Relaxed crystal structures

SrMn4O8 (C2/m), relaxed in HSE06:
{"group": "C2/m", "cell": {"a": 10.563, "b": 5.63, "c": 7.614, "beta": 127.94}, "sites": [["Sr", "2a", 0, 0, 0], ["Mn", "4h", 0, 0.2517, 0.5], ["Mn", "4i", 0.2588, 0, 0.5159], ["O", "4i", 0.0272, 0, 0.3565], ["O", "4i", 0.4796, 0, 0.6515], ["O", "8j", 0.231, 0.2418, 0.3201]]}

SrMn4O8 (P21/c), relaxed in HSE06:
{"group": "P2_1/c", "cell": {"a": 5.601, "b": 12.015, "c": 9.061, "beta": 89.88}, "sites": [["Sr", "4e", 0.1332, 0.6759, 0.7488], ["Mn", "4e", 0.128, 0.0879, 0.4213], ["Mn", "4e", 0.6216, 0.0863, 0.418], ["Mn", "4e", 0.1276, 0.5849, 0.4142], ["Mn", "4e", 0.624, 0.6122, 0.4263], ["O", "4e", 0.1232, 0.1301, 0.2172], ["O", "4e", 0.6259, 0.1324, 0.2172], ["O", "4e", 0.1208, 0.4789, 0.113], ["O", "4e", 0.628, 0.4795, 0.111], ["O", "4e", 0.1276, 0.8189, 0.5348], ["O", "4e", 0.6226, 0.8201, 0.5338], ["O", "4e", 0.1185, 0.4099, 0.442], ["O", "4e", 0.6295, 0.4144, 0.4446]]}

Ba3NiO4 (Pnnm), relaxed in HSE06:
{"group": "Pnnm", "cell": {"a": 7.644, "b": 9.954, "c": 4.202}, "sites": [["Ba", "2a", 0, 0, 0], ["Ba", "4g", 0.3196, 0.2286, 0], ["Ni", "2c", 0, 0.5, 0], ["O", "4g", 0.0031, 0.7367, 0], ["O", "4g", 0.2479, 0.5026, 0]]}

Mg4VO5 (C2/m), relaxed in HSE06:
{"group": "C2/m", "cell": {"a": 9.934, "b": 2.969, "c": 7.339, "beta": 119.55}, "sites": [["V", "2a", 0, 0, 0], ["Mg", "4i", 0.401, 0, 0.6001], ["Mg", "4i", 0.7991, 0, 0.2011], ["O", "2c", 0, 0, 0.5], ["O", "4i", 0.2018, 0, 0.3042], ["O", "4i", 0.6036, 0, 0.8958]]}
